Relaxed structures: Fm-3m CaF2(111) on P63/mmc ScAl3C3(0001)

3 cells of CaF2(111) on 4 of ScAl3C3(0001), with [11-2] along [11-20]; the film is strained by +0.6% and +0.6% in the plane and −0.5% along its normal. The learned potential PET-MAD placed the film on the substrate, for up to three pairs of terminations. DFT then relaxed up to 6 Å on each side of the interface, with the rest of the substrate held and the rest of the film rigid, and the same atoms of each slab alone.

The interface (36 Al, 36 C, 18 Ca, 36 F and 12 Sc atoms), relaxed in r2SCAN+rVV10:
138
Lattice="-6.6849 0 0 3.3425 -5.7893 0 0 0 57.6" pbc="T T F"
Sc -3.221 -5.717 6.911
Sc -4.892 -2.822 6.911
C 1.765 -4.772 7.955
C 0.093 -1.877 7.955
C -1.762 -4.874 8.161
C -3.434 -1.98 8.161
Al -0.097 -3.917 8.56
Al -1.768 -1.022 8.56
Al -3.249 -3.804 8.806
Al -4.92 -0.909 8.806
Al -1.669 -4.825 10.72
Al 1.662 -4.832 10.674
C 0 -3.861 10.674
Al -3.341 -1.93 10.72
Al -0.009 -1.937 10.674
C -1.671 -0.967 10.674
C -3.351 -3.866 10.769
C -5.022 -0.971 10.769
Al -3.342 -3.86 12.737
Al 0 -3.86 12.737
Al -5.014 -0.965 12.737
Al -1.671 -0.965 12.737
C -1.671 -4.824 13.446
C 1.671 -4.824 13.446
C -3.343 -1.93 13.446
C 0 -1.93 13.446
Sc -1.671 -2.895 14.902
Sc 1.671 -2.895 14.902
Sc -3.343 0 14.902
Sc 0 0 14.902
C -3.342 -3.86 16.358
C 0 -3.86 16.358
C -5.014 -0.965 16.358
C -1.671 -0.965 16.358
Al -1.671 -4.824 17.066
Al 1.671 -4.824 17.066
Al -3.343 -1.93 17.066
Al 0 -1.93 17.066
C -1.671 -4.824 19.074
C 1.671 -4.824 19.074
Al -3.342 -3.86 19.074
Al 0 -3.86 19.074
C -3.343 -1.93 19.074
C 0 -1.93 19.074
Al -5.014 -0.965 19.074
Al -1.671 -0.965 19.074
Al -1.671 -4.824 21.082
Al 1.671 -4.824 21.082
Al -3.343 -1.93 21.082
Al 0 -1.93 21.082
C -3.342 -3.86 21.791
C 0 -3.86 21.791
C -5.014 -0.965 21.791
C -1.671 -0.965 21.791
Sc -1.671 -2.895 23.247
Sc 1.671 -2.895 23.247
Sc -3.343 0 23.247
Sc 0 0 23.247
C -1.671 -4.824 24.703
C 1.671 -4.824 24.703
C -3.343 -1.93 24.703
C 0 -1.93 24.703
Al -3.342 -3.86 25.412
Al 0 -3.86 25.412
Al -5.014 -0.965 25.412
Al -1.671 -0.965 25.412
Al 0.013 -1.923 27.271
Al -1.67 -4.824 27.413
C -0.009 -3.843 27.39
Al -3.343 -1.932 27.423
C -1.663 -0.984 27.389
C -3.334 -3.857 27.463
C -5.013 -0.965 27.487
Al 1.665 -4.83 27.577
Al 0.067 -3.729 29.371
Al -1.524 -0.978 29.369
Al -3.411 -3.906 29.54
Al -5.108 -1.021 29.624
C 1.601 -4.869 29.835
C -0.055 -1.96 30.235
C -1.586 -4.791 30.265
C -3.276 -1.891 30.258
Sc 0.225 -5.664 31.196
Sc -1.659 -2.89 31.284
F 0.948 -5.068 33.172
F -2.072 -2.932 33.381
F -5.524 -0.989 33.629
Ca -4.456 -2.908 33.946
Ca -1.134 -4.923 34.249
Ca -1.012 -0.991 34.172
F -3.415 -4.78 34.862
F 0.078 -3.048 34.898
F -3.237 -1.052 34.929
F -1.113 -4.897 36.496
F -4.421 -2.928 36.452
F -1.021 -1.019 36.457
Ca -3.325 -4.852 37.248
Ca 0.069 -2.947 37.238
Ca -3.303 -1.044 37.24
F 1.152 -4.887 38
F -2.177 -2.942 38.006
F -5.529 -1.017 38.023
F -3.299 -4.878 39.576
F 0.044 -2.948 39.576
F -3.299 -1.018 39.576
Ca 1.158 -4.878 40.349
Ca -2.184 -2.949 40.349
Ca -5.527 -1.019 40.349
F -1.07 -4.878 41.122
F -4.413 -2.949 41.122
F -1.07 -1.019 41.122
F 1.158 -4.878 42.692
F -2.185 -2.948 42.692
F -5.527 -1.018 42.692
Ca -1.07 -4.878 43.465
Ca -4.412 -2.949 43.465
Ca -1.07 -1.019 43.465
F -3.298 -4.878 44.238
F 0.044 -2.949 44.238
F -3.298 -1.019 44.238
F -1.07 -4.879 45.81
F -4.412 -2.949 45.81
F -1.07 -1.02 45.81
Ca -3.301 -4.878 46.587
Ca 0.041 -2.949 46.587
Ca -3.301 -1.019 46.587
F 1.159 -4.879 47.361
F -2.183 -2.949 47.361
F -5.526 -1.019 47.361
F -3.293 -4.877 48.906
F 0.049 -2.947 48.906
F -3.293 -1.017 48.906
Ca 1.162 -4.878 49.686
Ca -2.181 -2.949 49.686
Ca -5.523 -1.019 49.686
F -1.065 -4.875 50.485
F -4.407 -2.945 50.485
F -1.065 -1.016 50.485

The strained slab of Fm-3m CaF2(111) alone (18 Ca and 36 F atoms), relaxed in r2SCAN+rVV10:
54
Lattice="-6.6849 0 0 3.3425 -5.7893 0 0 0 30.24" pbc="T T F"
F 1.253 -4.864 6.565
F -2.09 -2.934 6.564
F -5.432 -1.004 6.565
Ca -0.976 -4.863 7.349
Ca -4.318 -2.934 7.349
Ca -0.976 -1.004 7.349
F -3.205 -4.864 8.127
F 0.138 -2.935 8.127
F -3.204 -1.004 8.127
F -0.977 -4.863 9.67
F -4.319 -2.933 9.67
F -0.976 -1.004 9.67
Ca -3.205 -4.863 10.45
Ca 0.137 -2.933 10.45
Ca -3.205 -1.003 10.45
F 1.252 -4.863 11.221
F -2.091 -2.933 11.221
F -5.434 -1.003 11.221
F -3.207 -4.862 12.79
F 0.136 -2.932 12.79
F -3.207 -1.002 12.79
Ca 1.25 -4.862 13.562
Ca -2.092 -2.933 13.562
Ca -5.434 -1.003 13.562
F -0.978 -4.862 14.336
F -4.32 -2.933 14.336
F -0.978 -1.003 14.336
F 1.25 -4.862 15.906
F -2.092 -2.932 15.906
F -5.435 -1.002 15.906
Ca -0.978 -4.862 16.679
Ca -4.32 -2.933 16.679
Ca -0.978 -1.003 16.679
F -3.206 -4.862 17.452
F 0.136 -2.933 17.452
F -3.206 -1.003 17.452
F -0.978 -4.863 19.024
F -4.32 -2.933 19.024
F -0.978 -1.004 19.024
Ca -3.209 -4.862 19.801
Ca 0.133 -2.933 19.801
Ca -3.209 -1.003 19.801
F 1.251 -4.863 20.575
F -2.091 -2.933 20.575
F -5.434 -1.003 20.575
F -3.201 -4.861 22.119
F 0.141 -2.931 22.119
F -3.201 -1.001 22.119
Ca 1.254 -4.862 22.899
Ca -2.088 -2.933 22.899
Ca -5.431 -1.003 22.899
F -0.972 -4.859 23.699
F -4.315 -2.929 23.699
F -0.972 -1 23.699
